Relaxed surfaces of AsRh6SiP (I4mm)

Miller indices refer to the conventional cell with roughly a = 3.9 Å, c = 16.8 Å. A slab's termination, or an adsorbate's site, needn't be the most stable one. Unless it was free, the lattice is the bulk crystal's, which may come from another functional.

A (001) slab (2 As, 2 P, 12 Rh and 2 Si atoms), relaxed in RPBE with the first 11 atoms held:
18
Lattice="5.6565 0 0 0 5.6565 0 0 0 22.8597" pbc="T T F"
As 0 0 6.195
Rh 1.465 1.465 7.426
Rh 4.192 1.465 7.426
Rh 1.465 4.192 7.426
Rh 4.192 4.192 7.426
Si 2.828 0 8.771
Si 0 2.828 8.771
Rh 1.414 1.414 10.196
Rh 4.242 1.414 10.196
Rh 1.414 4.242 10.196
Rh 4.242 4.242 10.196
P 0 0 11.56
P 2.828 2.828 11.567
Rh 1.446 1.379 12.889
Rh 4.21 1.379 12.889
Rh 1.446 4.277 12.889
Rh 4.21 4.277 12.889
As 0 2.828 14.171

A (001) slab with N added as an adsorbate (2 As, 1 N, 2 P, 12 Rh and 2 Si atoms), relaxed in RPBE with the first 11 atoms held:
19
Lattice="5.6565 0 0 0 5.6565 0 0 0 22.8597" pbc="T T F"
As 0 2.828 6.192
Rh 1.447 1.379 7.475
Rh 4.209 1.379 7.475
Rh 1.447 4.277 7.475
Rh 4.209 4.277 7.475
P 0 0 8.807
P 2.828 2.828 8.807
Rh 1.414 1.414 10.164
Rh 4.242 1.414 10.164
Rh 1.414 4.242 10.164
Rh 4.242 4.242 10.164
Si 0 2.828 11.549
Si 2.828 0 11.557
Rh 1.457 1.463 12.998
Rh 4.2 1.462 12.998
Rh 1.457 4.191 12.998
Rh 4.2 4.191 12.998
N 2.828 2.828 13.586
As 0 5.655 14.266

A (001) slab with N added as an adsorbate (2 As, 1 N, 2 P, 12 Rh and 2 Si atoms), relaxed in RPBE with the first 11 atoms held:
19
Lattice="5.6565 0 0 0 5.6565 0 0 0 22.8597" pbc="T T F"
As 0 0 6.195
Rh 1.465 1.465 7.426
Rh 4.192 1.465 7.426
Rh 1.465 4.192 7.426
Rh 4.192 4.192 7.426
Si 2.828 0 8.771
Si 0 2.828 8.771
Rh 1.414 1.414 10.196
Rh 4.242 1.414 10.196
Rh 1.414 4.242 10.196
Rh 4.242 4.242 10.196
P 0 0 11.48
P 2.829 2.828 11.49
Rh 1.456 1.369 12.963
Rh 4.206 1.367 12.963
Rh 1.454 4.288 12.964
Rh 4.203 4.285 12.964
N 2.829 5.656 13.592
As 0.002 2.827 14.285

A (001) slab with O added as an adsorbate (2 As, 1 O, 2 P, 12 Rh and 2 Si atoms), relaxed in RPBE with the first 11 atoms held:
19
Lattice="5.6565 0 0 0 5.6565 0 0 0 22.8597" pbc="T T F"
As 0 2.828 6.192
Rh 1.447 1.379 7.475
Rh 4.209 1.379 7.475
Rh 1.447 4.277 7.475
Rh 4.209 4.277 7.475
P 0 0 8.807
P 2.828 2.828 8.807
Rh 1.414 1.414 10.164
Rh 4.242 1.414 10.164
Rh 1.414 4.242 10.164
Rh 4.242 4.242 10.164
Si 2.828 0 11.564
Si 0 2.828 11.557
Rh 1.436 1.439 13.011
Rh 4.222 1.438 13.01
Rh 1.436 4.217 13.01
Rh 4.221 4.216 13.011
O 2.829 2.828 13.763
As 0.001 5.656 14.291

A (001) slab with O added as an adsorbate (2 As, 1 O, 2 P, 12 Rh and 2 Si atoms), relaxed in RPBE with the first 11 atoms held:
19
Lattice="5.6565 0 0 0 5.6565 0 0 0 22.8597" pbc="T T F"
As 0 0 6.195
Rh 1.465 1.465 7.426
Rh 4.192 1.465 7.426
Rh 1.465 4.192 7.426
Rh 4.192 4.192 7.426
Si 2.828 0 8.771
Si 0 2.828 8.771
Rh 1.414 1.414 10.196
Rh 4.242 1.414 10.196
Rh 1.414 4.242 10.196
Rh 4.242 4.242 10.196
P 0 0 11.503
P 2.828 2.828 11.515
Rh 1.436 1.388 12.961
Rh 4.22 1.388 12.961
Rh 1.436 4.269 12.961
Rh 4.22 4.269 12.961
O 2.828 0.001 13.856
As 0 2.829 14.277
